Relaxed surfaces of AgCuZnSiSe4 (I-4)

Miller indices refer to the conventional cell with roughly a = 5.8 Å, c = 10.7 Å. A slab's termination, or an adsorbate's site, needn't be the most stable one. Unless it was free, the lattice is the bulk crystal's, which may come from another functional.

A (101) slab (3 Ag, 3 Cu, 12 Se, 3 Si and 3 Zn atoms), relaxed in r2SCAN with the first 10 atoms held:
24
Lattice="5.812 0 0 -2.906 6.0799 0 0 0 28.979" pbc="T T F"
Se 1.287 5.256 11.569
Ag 2.906 3.302 12.305
Se 1.325 1.329 13.076
Cu 0 5.647 13.581
Se -1.287 3.745 14.346
Si 0 1.913 14.858
Se 4.487 0.099 15.336
Zn 2.906 4.258 16.134
Se 1.287 2.478 16.674
Ag 2.906 0.524 17.41
Se 0.944 3.971 7.742
Ag 2.867 5.459 8.032
Cu 2.603 2.811 8.949
Se 1.731 0.548 9.26
Si 0.043 4.7 9.726
Se -1.294 2.899 10.26
Zn 0.021 0.932 11.072
Se -1.598 4.623 18.127
Cu 0.093 2.991 18.766
Se 4.612 1.024 19.347
Si 2.936 5.219 19.98
Zn 2.56 1.38 20.556
Se 1.508 3.545 20.595
Se -1.527 5.734 21.669

A (110) slab (6 Ag, 6 Cu, 24 Se, 6 Si and 6 Zn atoms), relaxed in r2SCAN:
48
Lattice="8.2195 0 0 0 10.6808 0 0 0 26.7292" pbc="T T F"
Se 0.183 4.277 7.217
Se 4.203 9.579 7.162
Cu 2.852 8.032 8.053
Zn 1.397 2.732 8.332
Se 6.639 7.012 8.915
Se 5.753 1.566 9.058
Si 4.153 10.596 9.12
Si 0.007 5.441 9.162
Se 2.06 0.927 9.542
Se 2.073 6.472 9.466
Ag 7.672 0.057 9.691
Ag 4.678 5.712 9.8
Se 8.16 4.006 11.013
Cu 6.141 7.769 11.148
Se 4.261 9.322 11.074
Cu 1.93 2.656 11.231
Zn 6.133 2.552 11.272
Zn 2.197 8.018 11.35
Se 4.037 3.888 11.508
Se 8.213 9.124 11.609
Se 1.823 1.339 13.303
Ag 0.036 5.3 13.348
Se 5.932 6.632 13.319
Se 6.397 1.292 13.41
Si 4.086 5.256 13.362
Se 2.287 6.68 13.426
Si 0.024 10.596 13.367
Ag 4.074 10.64 13.381
Se 4.116 3.784 15.12
Se 0.072 9.229 15.222
Zn 1.913 2.677 15.379
Zn 6.196 7.893 15.457
Cu 2.179 7.997 15.498
Cu 6.189 2.429 15.582
Se 8.069 3.982 15.656
Se 4.169 9.346 15.716
Ag 7.651 0.372 16.929
Ag 4.658 5.397 17.038
Se 2.049 6.267 17.187
Se 2.037 1.131 17.264
Si 4.103 0.1 17.567
Si 8.176 5.255 17.609
Se 6.576 6.907 17.671
Se 5.69 1.671 17.814
Zn 2.713 8.072 18.397
Cu 1.258 2.692 18.676
Se 3.927 9.618 19.512
Se 8.126 4.238 19.567

A (101) slab (6 Ag, 6 Cu, 24 Se, 6 Si and 6 Zn atoms), relaxed in r2SCAN with the first 22 atoms held:
48
Lattice="6.7387 0 0 -1.7258 10.4876 0 0 0 29.7154" pbc="T T F"
Se -0.045 1.817 11.569
Se 2.461 7.06 11.569
Ag 4.232 1.198 12.305
Ag 0 6.442 12.305
Se 3.134 3.475 13.076
Se -1.098 8.719 13.076
Cu 0.863 2.808 13.581
Cu 3.369 8.052 13.581
Se -0.299 4.79 14.346
Se 2.208 10.033 14.346
Si 4.232 4.419 14.858
Si 0 9.663 14.858
Se 0.661 1.153 15.336
Se 3.168 6.397 15.336
Zn 5.095 0.786 16.134
Zn 0.863 6.029 16.134
Se 4.187 3.015 16.674
Se -0.045 8.258 16.674
Ag 1.726 2.396 17.41
Ag 4.232 7.64 17.41
Se 0.628 4.673 18.181
Se 3.134 9.917 18.181
Se 5.543 2.683 7.855
Se 1.563 7.459 7.876
Ag 6.116 0.325 8.1
Cu 3.657 1.871 9.073
Se 2.119 3.7 9.092
Cu -0.333 6.922 9.073
Se 4.745 8.681 9.266
Si -0.023 3.242 9.722
Si 2.453 8.36 9.656
Se 1.441 10.396 10.255
Se 5.602 5.158 10.358
Zn 3.224 4.829 10.913
Zn -0.886 10.093 10.952
Cu 5.145 3.893 18.706
Cu 0.932 9.03 18.696
Se 1.469 0.645 19.435
Se 3.848 5.88 19.392
Si 5.936 0.424 19.969
Si 1.644 5.525 20.033
Zn 2.67 2.417 20.582
Se 5.082 2.436 20.627
Se 0.601 7.512 20.616
Zn 4.92 7.579 20.595
Ag 1.631 9.954 21.139
Se 1.59 4.143 21.78
Se 4.147 9.522 21.791

A (211) slab (5 Ag, 5 Cu, 20 Se, 5 Si and 5 Zn atoms), relaxed in r2SCAN with the first 14 atoms held:
40
Lattice="6.7387 0 0 -0.7806 10.6 0 0 0 26.6158" pbc="T T F"
Se 5.297 3.073 11.127
Si 5.958 9.007 11.62
Se 3.751 9.599 11.839
Cu 5.095 5.208 12.251
Se 2.824 5.874 12.757
Ag 4.232 1.409 12.882
Se 1.771 2.284 13.28
Zn 2.589 8.21 13.514
Se 0.284 9.078 13.653
Si 1.726 4.411 14.145
Se 6.257 5.004 14.365
Cu 0.863 0.612 14.777
Se 5.33 1.278 15.283
Ag 5.958 7.413 15.408
Se 5.095 4.554 7.592
Se 3.91 1.048 8.063
Se 3.061 7.984 8.063
Cu 0.448 4.137 8.314
Ag 4.991 9.863 8.614
Zn 4.718 6.589 8.899
Si 4.209 2.986 9.06
Se 2.162 3.878 9.732
Cu 2.543 9.712 9.681
Ag 2.029 6.661 10.055
Se 0.275 10.429 10.147
Se 6.178 6.853 10.829
Zn 0.836 2.201 10.955
Se 3.472 8.331 15.806
Zn 5.162 3.558 16.044
Se 2.842 4.45 16.176
Si 3.487 10.444 16.744
Se 2.037 0.476 16.948
Cu 3.169 6.502 17.417
Ag 1.208 2.928 17.501
Se 0.46 7.144 17.833
Zn -0.274 9.427 17.859
Se 5.696 3.701 18.462
Si 5.397 5.929 18.502
Se 4.51 10.435 18.726
Se 3.783 6.718 19.685

A (312) slab (6 Ag, 6 Cu, 24 Se, 6 Si and 6 Zn atoms), relaxed in r2SCAN with the first 22 atoms held:
48
Lattice="6.7387 0 0 -3.287 15.404 0 0 0 25.1411" pbc="T T F"
Zn 0.863 1.658 10.676
Ag 1.726 5.509 10.676
Cu 2.589 9.36 10.676
Si 3.452 13.211 10.676
Se 5.297 2.491 10.955
Se 1.244 13.76 10.99
Se -0.736 6.308 11.212
Se 0.317 9.934 11.284
Ag 4.232 0.562 12.414
Cu 5.095 4.413 12.414
Si -0.781 8.264 12.414
Zn 0.082 12.115 12.414
Se 3.751 8.812 12.727
Se -2.222 12.948 12.693
Se 1.771 1.36 12.95
Se 2.824 4.987 13.022
Si 1.726 3.316 14.152
Zn 2.589 7.167 14.152
Ag 3.452 11.018 14.152
Cu -2.424 14.869 14.152
Se 0.284 8 14.431
Se -0.482 3.865 14.465
Se 4.059 1.115 7.443
Se 5.051 4.733 7.804
Ag 6.205 0.131 8.079
Cu 0.495 4.824 8.483
Si 4.259 2.872 8.904
Se 2.381 7.565 9.053
Se 2.002 3.248 9.243
Cu 0.403 15.019 9.215
Se 3.091 11.464 9.274
Zn 4.299 6.399 9.454
Se -2.026 14.846 9.601
Ag -1.625 10.183 9.771
Se 0.962 11.826 14.652
Se 2.052 15.359 14.718
Zn 4.684 2.166 15.239
Ag -1.309 6.183 15.423
Si 0.882 13.754 15.941
Cu 0.611 9.822 16.011
Se 2.695 3.021 16.153
Se -1.246 14.504 16.269
Se 3.209 6.896 16.526
Se -2.047 10.418 16.509
Zn 3.99 12.723 16.845
Si 2.907 9.087 16.954
Se 1.955 13.405 17.853
Se 1.274 9.604 18.255
